Relaxed surfaces of NbFeSn (F-43m)

Miller indices refer to the conventional cell with roughly a = 6.0 Å. A slab's termination, or an adsorbate's site, needn't be the most stable one. Unless it was free, the lattice is the bulk crystal's, which may come from another functional.

A (100) slab (8 Fe, 8 Nb and 8 Sn atoms, net moment 7.9 μB), relaxed in r2SCAN:
24
Lattice="6.0339 0 0 0 6.0339 0 0 0 26.8478" pbc="T T F"
Fe 1.508 4.525 7.512
Sn 3.101 0.084 8.825
Sn 5.95 2.933 8.825
Nb 2.969 3.065 9.004
Nb 0.048 5.986 9.004
Fe 1.508 1.508 10.382
Fe 4.525 4.525 10.382
Nb 0.006 3.023 11.897
Nb 3.011 6.028 11.897
Sn 6.032 0.002 11.952
Sn 3.019 3.015 11.952
Fe 4.525 1.508 13.424
Fe 1.508 4.525 13.423
Sn 0.002 3.019 14.896
Sn 3.015 6.032 14.896
Nb 6.028 0.006 14.951
Nb 3.023 3.011 14.951
Fe 1.508 1.508 16.466
Fe 4.525 4.525 16.466
Nb 3.065 0.048 17.843
Nb 5.986 2.969 17.843
Sn 2.933 3.101 18.022
Sn 0.084 5.95 18.022
Fe 4.525 1.508 19.336

A (100) slab (4 Fe, 4 Nb and 4 Sn atoms, net moment 4.4 μB), relaxed in r2SCAN with the first 6 atoms held:
12
Lattice="4.2666 0 0 0 4.2666 0 0 0 25.3393" pbc="T T F"
Fe 2.133 0 10.407
Nb 0 0 11.915
Sn 2.133 2.133 11.915
Fe 0 2.133 13.424
Sn 0 0 14.932
Nb 2.133 2.133 14.932
Fe 0 2.133 7.366
Sn 0 0 8.863
Nb 2.133 2.133 8.961
Fe 2.133 0 16.496
Nb 0 0 17.847
Sn 2.133 2.133 18.035

A (111) slab (4 Fe, 4 Nb and 4 Sn atoms, net moment 4 μB), relaxed in r2SCAN with the first 6 atoms held:
12
Lattice="4.2666 0 0 -2.1333 3.695 0 0 0 26.9728" pbc="T T F"
Sn 2.133 1.232 10.874
Fe 0 0 11.745
Nb 0 2.463 12.616
Sn 0 0 14.357
Fe 0 2.463 15.228
Nb 2.133 1.232 16.099
Sn 0 2.463 7.535
Fe 2.133 1.232 8.267
Nb 0 0 9.154
Sn 0 2.463 17.838
Fe 2.133 1.232 18.761
Nb 0 0 19.459

A (110) slab (5 Fe, 5 Nb and 5 Sn atoms, net moment 5.7 μB), relaxed in r2SCAN:
15
Lattice="4.2666 0 0 0 6.0339 0 0 0 23.3132" pbc="T T F"
Sn 0 3.056 7.272
Fe 2.133 1.497 7.377
Nb 0 5.945 7.559
Nb 2.133 3.007 9.515
Fe 0 4.547 9.502
Sn 2.133 0.004 9.571
Nb 0 0.038 11.657
Fe 2.133 1.533 11.657
Sn 0 3.045 11.657
Sn 2.133 0.004 13.742
Nb 2.133 3.007 13.798
Fe 0 4.547 13.812
Nb 0 5.945 15.755
Fe 2.133 1.497 15.936
Sn 0 3.056 16.041

A (331) slab (8 Fe, 8 Nb and 8 Sn atoms, net moment 10.3 μB), relaxed in r2SCAN with the first 10 atoms held:
24
Lattice="4.2666 0 0 2.1333 9.2989 0 0 0 25.162" pbc="T T F"
Fe 2.133 8.32 10.505
Nb 4.267 6.852 10.851
Sn 4.267 3.915 11.543
Fe 2.133 2.447 11.889
Nb 4.267 0.979 12.235
Sn 2.133 7.341 12.927
Fe 4.267 5.873 13.273
Nb 2.133 4.405 13.619
Sn 2.133 1.468 14.311
Fe 0 0 14.657
Sn 4.267 2.679 7.564
Fe 2.133 1.29 7.776
Nb 2.133 9.084 8.342
Sn 2.133 6.293 8.782
Fe 4.267 4.843 9.015
Nb 2.133 3.353 9.497
Sn 2.133 0.455 10.25
Nb 4.267 7.795 15.029
Sn 4.267 4.841 15.659
Fe 2.133 3.379 16.088
Nb 4.267 1.916 16.34
Sn 2.133 8.442 17.181
Nb 2.133 5.442 17.461
Fe 4.267 6.867 17.503
